Relaxed surfaces of Fe5CoGe6 (P2/m)

Miller indices refer to the conventional cell with roughly a = 5.0 Å, b = 4.0 Å, c = 8.6 Å, beta = 90.8°. A slab's termination, or an adsorbate's site, needn't be the most stable one. Unless it was free, the lattice is the bulk crystal's, which may come from another functional.

A (010) slab (4 Co, 20 Fe and 24 Ge atoms, net moment 3.6 μB), relaxed in RPBE with the first 24 atoms held:
48
Lattice="5.0586 0 0 -0.1019 8.6038 0 0 0 28.358" pbc="T T F"
Ge 3.789 0.712 5.711
Ge 1.167 7.892 5.711
Ge 3.734 3.606 5.802
Ge 1.223 4.998 5.802
Fe 0 0 7.844
Fe 2.529 0 7.839
Fe 3.833 2.134 7.848
Ge 1.282 2.19 7.796
Ge 3.675 6.414 7.796
Fe 1.124 6.469 7.848
Fe -0.051 4.302 7.858
Co 2.478 4.302 7.919
Ge 3.782 0.723 9.882
Ge 3.742 3.615 9.882
Ge 1.214 4.989 9.882
Ge 1.175 7.881 9.882
Fe 0 0 11.913
Fe 2.529 0 11.913
Fe 3.829 2.143 11.913
Ge 1.275 2.188 11.913
Fe -0.051 4.302 11.913
Co 2.478 4.302 11.913
Ge 3.681 6.416 11.913
Fe 1.128 6.461 11.913
Ge 3.78 0.721 13.944
Ge 3.747 3.611 13.943
Ge 1.21 4.993 13.943
Ge 1.176 7.883 13.944
Co 2.478 4.302 15.943
Fe 0 0 15.98
Fe 2.529 0 15.988
Fe 3.829 2.136 15.986
Ge 1.279 2.19 15.984
Fe -0.051 4.302 15.985
Ge 3.677 6.414 15.984
Fe 1.127 6.467 15.986
Ge 3.786 0.711 18.038
Ge 3.749 3.599 18.001
Ge 1.208 5.005 18.001
Ge 1.171 7.893 18.038
Co 2.478 4.302 19.941
Fe 0 0 20.014
Fe 2.529 0 20.039
Fe 3.776 2.151 20.043
Fe -0.051 4.302 20.032
Fe 1.181 6.453 20.043
Ge 1.255 2.164 20.43
Ge 3.702 6.439 20.43

A (010) slab with H added as an adsorbate (8 Co, 40 Fe, 48 Ge and 1 H atoms, net moment 7.1 μB), relaxed in RPBE with the first 48 atoms held:
97
Lattice="4.9567 8.6038 0 -5.1605 8.6038 0 0 0 28.358" pbc="T T F"
Ge -3.891 7.892 5.711
Ge 1.167 7.892 5.711
Ge -1.371 9.316 5.711
Ge 3.687 9.316 5.711
Ge -1.325 3.606 5.802
Ge 1.223 4.998 5.802
Ge -1.427 12.21 5.802
Ge 1.121 13.602 5.802
Fe 0 0 7.844
Fe -1.226 2.134 7.848
Ge -1.384 6.414 7.796
Ge 3.675 6.414 7.796
Fe 1.124 6.469 7.848
Fe -2.631 8.604 7.839
Fe -0.102 8.604 7.844
Fe 2.427 8.604 7.839
Fe -1.328 10.738 7.848
Ge -3.878 10.794 7.796
Ge 1.18 10.794 7.796
Fe 1.022 15.073 7.848
Co -2.58 4.302 7.919
Fe -0.051 4.302 7.858
Co 2.478 4.302 7.919
Fe -0.153 12.906 7.858
Ge -1.316 3.615 9.882
Ge 1.214 4.989 9.882
Ge -3.884 7.881 9.882
Ge 1.175 7.881 9.882
Ge -1.378 9.327 9.882
Ge 3.68 9.327 9.882
Ge -1.418 12.219 9.882
Ge 1.113 13.592 9.882
Fe 0 0 11.913
Fe -1.23 2.143 11.913
Co -2.58 4.302 11.913
Fe -0.051 4.302 11.913
Co 2.478 4.302 11.913
Ge -1.377 6.416 11.913
Ge 3.681 6.416 11.913
Fe 1.128 6.461 11.913
Fe -2.631 8.604 11.913
Fe -0.102 8.604 11.913
Fe 2.427 8.604 11.913
Fe -1.332 10.747 11.913
Ge -3.885 10.792 11.913
Ge 1.173 10.792 11.913
Fe -0.153 12.906 11.913
Fe 1.026 15.065 11.913
Ge -1.316 3.608 13.943
Ge 1.21 4.993 13.941
Ge -3.882 7.883 13.946
Ge 1.177 7.887 13.943
Ge -1.38 9.323 13.946
Ge 3.682 9.324 13.947
Ge -1.411 12.213 13.944
Ge 1.108 13.598 13.944
Co -2.581 4.301 15.946
Co 2.479 4.303 15.936
Fe -1.227 2.135 15.992
Fe -0.05 4.302 15.978
Ge -1.379 6.413 15.982
Ge 3.679 6.413 15.983
Fe 1.128 6.468 15.98
Fe -5.158 8.602 15.983
Fe -2.63 8.603 15.991
Fe -0.1 8.603 15.982
Fe 2.431 8.602 15.993
Fe -1.334 10.738 15.989
Ge -3.88 10.794 15.982
Ge 1.178 10.793 15.99
Fe -0.151 12.909 15.988
Fe 1.029 15.071 15.988
Ge -1.309 3.6 17.994
Ge 1.205 5.008 17.991
Ge -3.886 7.893 18.045
Ge 1.171 7.892 18.033
Ge -1.385 9.307 18.044
Ge 3.697 9.307 18.045
Ge -1.411 12.201 17.993
Ge 1.107 13.62 18.006
Co -2.576 4.3 19.934
Co -2.68 12.906 19.922
Fe -1.279 2.153 20.039
Fe -0.051 4.3 20.024
Fe 1.18 6.455 20.035
Fe -0.098 8.601 20.008
Fe 2.426 8.602 20.034
Fe -1.379 10.756 20.037
Fe -0.152 12.901 20.027
Fe -0.001 0.002 20.056
Fe -2.624 8.611 20.083
Fe 1.079 15.045 20.081
Ge 1.26 2.197 20.413
Ge -1.333 6.426 20.418
Ge 3.679 6.421 20.412
Ge 1.155 10.767 20.426
H -3.907 7.905 21.077

A (010) slab with H added as an adsorbate (8 Co, 40 Fe, 48 Ge and 1 H atoms, net moment 7 μB), relaxed in RPBE with the first 48 atoms held:
97
Lattice="4.9567 8.6038 0 -5.1605 8.6038 0 0 0 28.358" pbc="T T F"
Ge -3.891 7.892 5.711
Ge 1.167 7.892 5.711
Ge -1.371 9.316 5.711
Ge 3.687 9.316 5.711
Ge -1.325 3.606 5.802
Ge 1.223 4.998 5.802
Ge -1.427 12.21 5.802
Ge 1.121 13.602 5.802
Fe 0 0 7.844
Fe -1.226 2.134 7.848
Ge -1.384 6.414 7.796
Ge 3.675 6.414 7.796
Fe 1.124 6.469 7.848
Fe -2.631 8.604 7.839
Fe -0.102 8.604 7.844
Fe 2.427 8.604 7.839
Fe -1.328 10.738 7.848
Ge -3.878 10.794 7.796
Ge 1.18 10.794 7.796
Fe 1.022 15.073 7.848
Co -2.58 4.302 7.919
Fe -0.051 4.302 7.858
Co 2.478 4.302 7.919
Fe -0.153 12.906 7.858
Ge -1.316 3.615 9.882
Ge 1.214 4.989 9.882
Ge -3.884 7.881 9.882
Ge 1.175 7.881 9.882
Ge -1.378 9.327 9.882
Ge 3.68 9.327 9.882
Ge -1.418 12.219 9.882
Ge 1.113 13.592 9.882
Fe 0 0 11.913
Fe -1.23 2.143 11.913
Co -2.58 4.302 11.913
Fe -0.051 4.302 11.913
Co 2.478 4.302 11.913
Ge -1.377 6.416 11.913
Ge 3.681 6.416 11.913
Fe 1.128 6.461 11.913
Fe -2.631 8.604 11.913
Fe -0.102 8.604 11.913
Fe 2.427 8.604 11.913
Fe -1.332 10.747 11.913
Ge -3.885 10.792 11.913
Ge 1.173 10.792 11.913
Fe -0.153 12.906 11.913
Fe 1.026 15.065 11.913
Ge -1.31 3.612 13.944
Ge 1.212 4.99 13.945
Ge -3.877 7.878 13.943
Ge 1.175 7.878 13.943
Ge -1.378 9.323 13.945
Ge 3.681 9.322 13.942
Ge -1.413 12.213 13.946
Ge 1.109 13.594 13.944
Co -2.576 4.3 15.947
Co -2.68 12.902 15.949
Fe -1.227 2.131 15.98
Fe -0.045 4.294 15.992
Ge -1.375 6.41 15.989
Ge 3.683 6.409 15.982
Fe 1.136 6.463 15.991
Fe -2.628 8.601 15.99
Fe -0.097 8.601 15.982
Fe 2.431 8.6 15.983
Fe -1.328 10.734 15.985
Ge -3.879 10.786 15.983
Ge 1.181 10.79 15.982
Fe -0.148 12.899 15.984
Fe 1.029 15.066 15.988
Fe -0.201 17.201 15.974
Ge -1.306 3.592 17.995
Ge 1.219 4.997 18.012
Ge -3.883 7.887 18.032
Ge 1.174 7.888 18.033
Ge -1.372 9.322 18.042
Ge 3.687 9.31 18.029
Ge -1.411 12.198 17.997
Ge 1.097 13.6 18.005
Co -2.577 4.296 19.928
Fe -1.278 2.146 20.035
Fe -0.053 4.298 20.04
Fe 1.18 6.452 20.048
Fe -5.159 8.599 19.998
Fe -2.631 8.596 20.032
Fe -0.098 8.599 20.005
Fe 2.428 8.6 20.028
Co -2.678 12.897 19.995
Fe 1.082 15.055 20.039
Fe -1.376 10.739 20.067
Fe -0.143 12.902 20.054
Ge -1.358 6.437 20.427
Ge 3.714 6.467 20.404
Ge -3.925 10.739 20.408
Ge 1.173 10.755 20.417
H -1.473 12.229 21.024

A (010) slab with S added as an adsorbate (8 Co, 40 Fe, 48 Ge and 1 S atoms, net moment 6.8 μB), relaxed in RPBE with the first 48 atoms held:
97
Lattice="4.9567 8.6038 0 -5.1605 8.6038 0 0 0 28.358" pbc="T T F"
Ge -3.891 7.892 5.711
Ge 1.167 7.892 5.711
Ge -1.371 9.316 5.711
Ge 3.687 9.316 5.711
Ge -1.325 3.606 5.802
Ge 1.223 4.998 5.802
Ge -1.427 12.21 5.802
Ge 1.121 13.602 5.802
Fe 0 0 7.844
Fe -1.226 2.134 7.848
Ge -1.384 6.414 7.796
Ge 3.675 6.414 7.796
Fe 1.124 6.469 7.848
Fe -2.631 8.604 7.839
Fe -0.102 8.604 7.844
Fe 2.427 8.604 7.839
Fe -1.328 10.738 7.848
Ge -3.878 10.794 7.796
Ge 1.18 10.794 7.796
Fe 1.022 15.073 7.848
Co -2.58 4.302 7.919
Fe -0.051 4.302 7.858
Co 2.478 4.302 7.919
Fe -0.153 12.906 7.858
Ge -1.316 3.615 9.882
Ge 1.214 4.989 9.882
Ge -3.884 7.881 9.882
Ge 1.175 7.881 9.882
Ge -1.378 9.327 9.882
Ge 3.68 9.327 9.882
Ge -1.418 12.219 9.882
Ge 1.113 13.592 9.882
Fe 0 0 11.913
Fe -1.23 2.143 11.913
Co -2.58 4.302 11.913
Fe -0.051 4.302 11.913
Co 2.478 4.302 11.913
Ge -1.377 6.416 11.913
Ge 3.681 6.416 11.913
Fe 1.128 6.461 11.913
Fe -2.631 8.604 11.913
Fe -0.102 8.604 11.913
Fe 2.427 8.604 11.913
Fe -1.332 10.747 11.913
Ge -3.885 10.792 11.913
Ge 1.173 10.792 11.913
Fe -0.153 12.906 11.913
Fe 1.026 15.065 11.913
Ge -1.311 3.608 13.946
Ge 1.205 4.996 13.942
Ge -3.886 7.884 13.949
Ge -1.381 9.32 13.941
Ge 3.681 9.325 13.943
Ge -1.416 12.214 13.938
Ge 1.115 13.597 13.941
Ge 1.178 7.886 13.95
Co 2.474 4.303 15.931
Co 2.376 12.898 15.947
Fe -1.236 2.124 15.99
Fe -0.055 4.3 15.988
Ge -1.386 6.413 15.988
Ge 3.674 6.414 15.981
Fe 1.125 6.469 15.989
Fe -2.634 8.604 15.991
Fe -0.102 8.601 15.984
Fe 2.437 8.612 15.993
Fe 4.945 8.607 15.983
Fe -1.336 10.738 15.973
Ge -3.885 10.793 15.983
Ge 1.171 10.791 15.984
Fe -0.154 12.907 15.968
Fe 1.021 15.07 15.989
Ge -1.307 3.581 18.009
Ge 1.199 5.012 17.991
Ge -3.907 7.902 18.044
Ge 1.186 7.901 18.046
Ge -1.376 9.304 18.025
Ge -1.412 12.201 17.969
Ge 1.112 13.611 17.984
Ge 3.684 9.315 18.086
Co -2.681 12.905 19.897
Co 2.37 12.906 19.932
Fe -0.059 4.302 20.034
Fe 1.178 6.456 20.044
Fe -2.63 8.609 20.031
Fe -0.105 8.607 20.006
Fe -1.381 10.759 20.004
Fe -0.157 12.905 19.996
Fe 1.076 15.055 20.035
Fe -1.277 2.188 20.117
Fe -5.127 8.589 20.087
Fe 2.391 8.591 20.117
Ge -1.361 6.444 20.42
Ge -3.855 10.804 20.373
Ge 1.102 10.796 20.371
Ge -1.464 14.988 20.364
S 3.713 9.291 21.806

A (010) slab (8 Co, 40 Fe and 48 Ge atoms, net moment 7.3 μB), relaxed in RPBE with the first 48 atoms held:
96
Lattice="4.9567 8.6038 0 -5.1605 8.6038 0 0 0 28.358" pbc="T T F"
Ge -3.891 7.892 5.711
Ge 1.167 7.892 5.711
Ge -1.371 9.316 5.711
Ge 3.687 9.316 5.711
Ge -1.325 3.606 5.802
Ge 1.223 4.998 5.802
Ge -1.427 12.21 5.802
Ge 1.121 13.602 5.802
Fe 0 0 7.844
Fe -1.226 2.134 7.848
Ge -1.384 6.414 7.796
Ge 3.675 6.414 7.796
Fe 1.124 6.469 7.848
Fe -2.631 8.604 7.839
Fe -0.102 8.604 7.844
Fe 2.427 8.604 7.839
Fe -1.328 10.738 7.848
Ge -3.878 10.794 7.796
Ge 1.18 10.794 7.796
Fe 1.022 15.073 7.848
Co -2.58 4.302 7.919
Fe -0.051 4.302 7.858
Co 2.478 4.302 7.919
Fe -0.153 12.906 7.858
Ge -1.316 3.615 9.882
Ge 1.214 4.989 9.882
Ge -3.884 7.881 9.882
Ge 1.175 7.881 9.882
Ge -1.378 9.327 9.882
Ge 3.68 9.327 9.882
Ge -1.418 12.219 9.882
Ge 1.113 13.592 9.882
Fe 0 0 11.913
Fe -1.23 2.143 11.913
Co -2.58 4.302 11.913
Fe -0.051 4.302 11.913
Co 2.478 4.302 11.913
Ge -1.377 6.416 11.913
Ge 3.681 6.416 11.913
Fe 1.128 6.461 11.913
Fe -2.631 8.604 11.913
Fe -0.102 8.604 11.913
Fe 2.427 8.604 11.913
Fe -1.332 10.747 11.913
Ge -3.885 10.792 11.913
Ge 1.173 10.792 11.913
Fe -0.153 12.906 11.913
Fe 1.026 15.065 11.913
Ge -1.313 3.611 13.944
Ge 1.209 4.993 13.943
Ge -3.883 7.883 13.945
Ge 1.176 7.883 13.945
Ge -1.381 9.325 13.944
Ge 3.678 9.324 13.945
Ge -1.415 12.215 13.942
Ge 1.108 13.597 13.943
Co 2.478 4.302 15.942
Co 2.375 12.905 15.945
Fe -0.001 0 15.98
Fe -1.232 2.136 15.987
Fe -0.052 4.303 15.984
Ge -1.382 6.413 15.988
Ge 3.677 6.414 15.986
Fe 1.126 6.468 15.987
Fe -2.632 8.604 15.989
Fe -0.103 8.603 15.98
Fe 2.426 8.604 15.989
Fe -1.334 10.741 15.985
Ge -3.883 10.795 15.986
Ge 1.174 10.793 15.986
Fe -0.154 12.906 15.983
Fe 1.025 15.071 15.986
Ge -1.311 3.598 18.001
Ge 1.206 5.006 18.001
Ge -3.89 7.894 18.039
Ge 1.169 7.894 18.04
Ge -1.376 9.315 18.039
Ge 3.682 9.314 18.041
Ge -1.412 12.202 18
Ge 1.103 13.61 18.001
Co 2.476 4.302 19.937
Co 2.375 12.904 19.939
Fe -1.283 2.152 20.046
Fe -0.054 4.303 20.035
Fe 1.178 6.453 20.045
Fe -2.633 8.605 20.038
Fe -0.105 8.604 20.015
Fe 2.424 8.605 20.041
Fe 4.955 8.604 20.018
Fe -1.385 10.756 20.044
Fe -0.155 12.907 20.034
Fe 1.077 15.057 20.044
Ge -1.361 6.44 20.43
Ge 3.698 6.438 20.431
Ge -3.905 10.77 20.432
Ge 1.152 10.77 20.432

A (010) slab with C added as an adsorbate (1 C, 8 Co, 40 Fe and 48 Ge atoms, net moment 5 μB), relaxed in RPBE with the first 48 atoms held:
97
Lattice="4.9567 8.6038 0 -5.1605 8.6038 0 0 0 28.358" pbc="T T F"
Ge -3.891 7.892 5.711
Ge 1.167 7.892 5.711
Ge -1.371 9.316 5.711
Ge 3.687 9.316 5.711
Ge -1.325 3.606 5.802
Ge 1.223 4.998 5.802
Ge -1.427 12.21 5.802
Ge 1.121 13.602 5.802
Fe 0 0 7.844
Fe -1.226 2.134 7.848
Ge -1.384 6.414 7.796
Ge 3.675 6.414 7.796
Fe 1.124 6.469 7.848
Fe -2.631 8.604 7.839
Fe -0.102 8.604 7.844
Fe 2.427 8.604 7.839
Fe -1.328 10.738 7.848
Ge -3.878 10.794 7.796
Ge 1.18 10.794 7.796
Fe 1.022 15.073 7.848
Co -2.58 4.302 7.919
Fe -0.051 4.302 7.858
Co 2.478 4.302 7.919
Fe -0.153 12.906 7.858
Ge -1.316 3.615 9.882
Ge 1.214 4.989 9.882
Ge -3.884 7.881 9.882
Ge 1.175 7.881 9.882
Ge -1.378 9.327 9.882
Ge 3.68 9.327 9.882
Ge -1.418 12.219 9.882
Ge 1.113 13.592 9.882
Fe 0 0 11.913
Fe -1.23 2.143 11.913
Co -2.58 4.302 11.913
Fe -0.051 4.302 11.913
Co 2.478 4.302 11.913
Ge -1.377 6.416 11.913
Ge 3.681 6.416 11.913
Fe 1.128 6.461 11.913
Fe -2.631 8.604 11.913
Fe -0.102 8.604 11.913
Fe 2.427 8.604 11.913
Fe -1.332 10.747 11.913
Ge -3.885 10.792 11.913
Ge 1.173 10.792 11.913
Fe -0.153 12.906 11.913
Fe 1.026 15.065 11.913
Ge -1.312 3.6 13.945
Ge 1.208 4.993 13.942
Ge -3.889 7.884 13.945
Ge 1.182 7.884 13.946
Ge -1.379 9.32 13.94
Ge -1.414 12.213 13.937
Ge 1.112 13.596 13.938
Ge 3.681 9.324 13.958
Co -2.683 12.898 15.933
Co 2.378 12.9 15.937
Fe -1.228 2.127 16.018
Fe -0.052 4.295 15.983
Ge -1.38 6.411 15.98
Ge 3.678 6.408 15.983
Fe 1.131 6.466 15.984
Fe -2.631 8.602 15.983
Fe -0.097 8.603 15.977
Fe 2.432 8.599 16.015
Fe -1.329 10.738 15.976
Ge -3.88 10.789 15.985
Ge 1.178 10.791 15.985
Fe -0.152 12.902 15.973
Fe 1.025 15.068 15.98
Fe -0.203 17.203 16.003
Ge -1.311 3.597 18.003
Ge 1.204 5.004 17.989
Ge -3.877 7.882 18.034
Ge 1.17 7.883 18.042
Ge -1.37 9.309 18.024
Ge -1.408 12.197 17.984
Ge 1.107 13.607 17.985
Ge 3.69 9.307 18.103
Co 2.475 4.296 19.906
Co 2.373 12.901 19.927
Fe -0.062 4.293 20.028
Fe 1.174 6.447 20.041
Fe -2.627 8.6 20.026
Fe -0.103 8.599 20.007
Fe -1.377 10.747 20.022
Fe -0.152 12.907 20.011
Fe 1.077 15.054 20.036
Fe -5.121 8.586 20.104
Fe 2.39 8.586 20.143
Fe -1.29 2.175 20.152
Ge -1.36 6.434 20.43
Ge -3.85 10.796 20.381
Ge 1.103 10.795 20.383
Ge -1.463 14.976 20.381
C 3.722 9.266 21.176

A (010) slab with C added as an adsorbate (1 C, 8 Co, 40 Fe and 48 Ge atoms, net moment 4.7 μB), relaxed in RPBE with the first 48 atoms held:
97
Lattice="4.9567 8.6038 0 -5.1605 8.6038 0 0 0 28.358" pbc="T T F"
Ge -3.891 7.892 5.711
Ge 1.167 7.892 5.711
Ge -1.371 9.316 5.711
Ge 3.687 9.316 5.711
Ge -1.325 3.606 5.802
Ge 1.223 4.998 5.802
Ge -1.427 12.21 5.802
Ge 1.121 13.602 5.802
Fe 0 0 7.844
Fe -1.226 2.134 7.848
Ge -1.384 6.414 7.796
Ge 3.675 6.414 7.796
Fe 1.124 6.469 7.848
Fe -2.631 8.604 7.839
Fe -0.102 8.604 7.844
Fe 2.427 8.604 7.839
Fe -1.328 10.738 7.848
Ge -3.878 10.794 7.796
Ge 1.18 10.794 7.796
Fe 1.022 15.073 7.848
Co -2.58 4.302 7.919
Fe -0.051 4.302 7.858
Co 2.478 4.302 7.919
Fe -0.153 12.906 7.858
Ge -1.316 3.615 9.882
Ge 1.214 4.989 9.882
Ge -3.884 7.881 9.882
Ge 1.175 7.881 9.882
Ge -1.378 9.327 9.882
Ge 3.68 9.327 9.882
Ge -1.418 12.219 9.882
Ge 1.113 13.592 9.882
Fe 0 0 11.913
Fe -1.23 2.143 11.913
Co -2.58 4.302 11.913
Fe -0.051 4.302 11.913
Co 2.478 4.302 11.913
Ge -1.377 6.416 11.913
Ge 3.681 6.416 11.913
Fe 1.128 6.461 11.913
Fe -2.631 8.604 11.913
Fe -0.102 8.604 11.913
Fe 2.427 8.604 11.913
Fe -1.332 10.747 11.913
Ge -3.885 10.792 11.913
Ge 1.173 10.792 11.913
Fe -0.153 12.906 11.913
Fe 1.026 15.065 11.913
Ge 1.207 4.989 13.942
Ge -3.884 7.881 13.941
Ge 1.181 7.882 13.941
Ge -1.379 9.323 13.939
Ge 3.679 9.329 13.945
Ge -1.413 12.217 13.94
Ge 1.12 13.591 13.947
Ge -1.313 3.61 13.954
Co 2.479 4.303 15.942
Fe 0.002 0.004 15.979
Fe -1.228 2.136 16.003
Co -2.575 4.297 15.987
Fe -0.05 4.3 15.999
Ge -1.381 6.412 15.988
Ge 3.68 6.415 15.979
Fe 1.125 6.463 15.983
Fe -2.628 8.604 15.979
Fe -0.101 8.599 15.972
Fe 2.429 8.606 15.988
Fe -1.33 10.738 15.976
Ge -3.879 10.794 15.984
Ge 1.177 10.791 15.987
Fe -0.15 12.904 15.974
Fe 1.029 15.07 15.98
Ge 1.212 5.005 18.001
Ge -3.89 7.887 18.023
Ge 1.178 7.888 18.027
Ge -1.371 9.313 18.022
Ge 3.682 9.316 18.045
Ge -1.404 12.205 17.983
Ge 1.096 13.613 18
Ge -1.3 3.59 18.052
Co -2.674 12.901 19.925
Fe 1.184 6.447 20.034
Fe -5.156 8.598 20.005
Fe -2.63 8.602 20.013
Fe -0.097 8.598 19.99
Fe 2.427 8.593 20.035
Fe -1.37 10.751 20.021
Fe -0.167 12.909 20.031
Co 2.353 12.916 20.044
Fe 1.063 15.066 20.042
Fe -0.022 4.3 20.109
Fe 3.682 10.718 20.134
Ge 3.697 6.439 20.434
Ge -1.348 6.495 20.381
Ge -3.856 10.747 20.374
Ge 1.108 10.73 20.394
C -1.33 3.619 21.136

A (010) slab with O added as an adsorbate (8 Co, 40 Fe, 48 Ge and 1 O atoms, net moment 6.7 μB), relaxed in RPBE with the first 48 atoms held:
97
Lattice="4.9567 8.6038 0 -5.1605 8.6038 0 0 0 28.358" pbc="T T F"
Ge -3.891 7.892 5.711
Ge 1.167 7.892 5.711
Ge -1.371 9.316 5.711
Ge 3.687 9.316 5.711
Ge -1.325 3.606 5.802
Ge 1.223 4.998 5.802
Ge -1.427 12.21 5.802
Ge 1.121 13.602 5.802
Fe 0 0 7.844
Fe -1.226 2.134 7.848
Ge -1.384 6.414 7.796
Ge 3.675 6.414 7.796
Fe 1.124 6.469 7.848
Fe -2.631 8.604 7.839
Fe -0.102 8.604 7.844
Fe 2.427 8.604 7.839
Fe -1.328 10.738 7.848
Ge -3.878 10.794 7.796
Ge 1.18 10.794 7.796
Fe 1.022 15.073 7.848
Co -2.58 4.302 7.919
Fe -0.051 4.302 7.858
Co 2.478 4.302 7.919
Fe -0.153 12.906 7.858
Ge -1.316 3.615 9.882
Ge 1.214 4.989 9.882
Ge -3.884 7.881 9.882
Ge 1.175 7.881 9.882
Ge -1.378 9.327 9.882
Ge 3.68 9.327 9.882
Ge -1.418 12.219 9.882
Ge 1.113 13.592 9.882
Fe 0 0 11.913
Fe -1.23 2.143 11.913
Co -2.58 4.302 11.913
Fe -0.051 4.302 11.913
Co 2.478 4.302 11.913
Ge -1.377 6.416 11.913
Ge 3.681 6.416 11.913
Fe 1.128 6.461 11.913
Fe -2.631 8.604 11.913
Fe -0.102 8.604 11.913
Fe 2.427 8.604 11.913
Fe -1.332 10.747 11.913
Ge -3.885 10.792 11.913
Ge 1.173 10.792 11.913
Fe -0.153 12.906 11.913
Fe 1.026 15.065 11.913
Ge -1.311 3.609 13.947
Ge 1.204 4.996 13.944
Ge -3.885 7.885 13.947
Ge 1.177 7.884 13.949
Ge -1.381 9.32 13.943
Ge 3.679 9.326 13.942
Ge -1.416 12.215 13.938
Ge 1.113 13.599 13.943
Co 2.474 4.301 15.929
Co 2.377 12.902 15.95
Fe -1.235 2.129 15.99
Fe -0.055 4.302 15.993
Ge -1.384 6.415 15.992
Ge 3.674 6.412 15.982
Fe 1.124 6.47 15.992
Fe -2.634 8.603 15.994
Fe -0.102 8.602 15.987
Fe 2.433 8.61 15.991
Fe 4.949 8.606 15.982
Fe -1.334 10.739 15.973
Ge -3.883 10.793 15.985
Ge 1.171 10.793 15.985
Fe -0.155 12.906 15.969
Fe 1.023 15.073 15.991
Ge -1.307 3.583 18.014
Ge 1.2 5.013 17.997
Ge -3.911 7.906 18.049
Ge -1.376 9.307 18.03
Ge -1.412 12.201 17.971
Ge 1.109 13.613 17.988
Ge 1.191 7.902 18.051
Ge 3.684 9.313 18.058
Co -2.681 12.904 19.896
Co 2.37 12.905 19.935
Fe -0.056 4.297 20.04
Fe 1.186 6.459 20.047
Fe -2.634 8.612 20.035
Fe -0.099 8.61 20.011
Fe -1.381 10.76 20.004
Fe -0.156 12.905 19.991
Fe 1.069 15.058 20.039
Fe -1.284 2.172 20.097
Fe -5.153 8.601 20.071
Fe 2.416 8.603 20.102
Ge -1.359 6.443 20.421
Ge -3.838 10.811 20.403
Ge 1.088 10.805 20.395
Ge -1.463 14.965 20.399
O 3.709 9.305 21.312
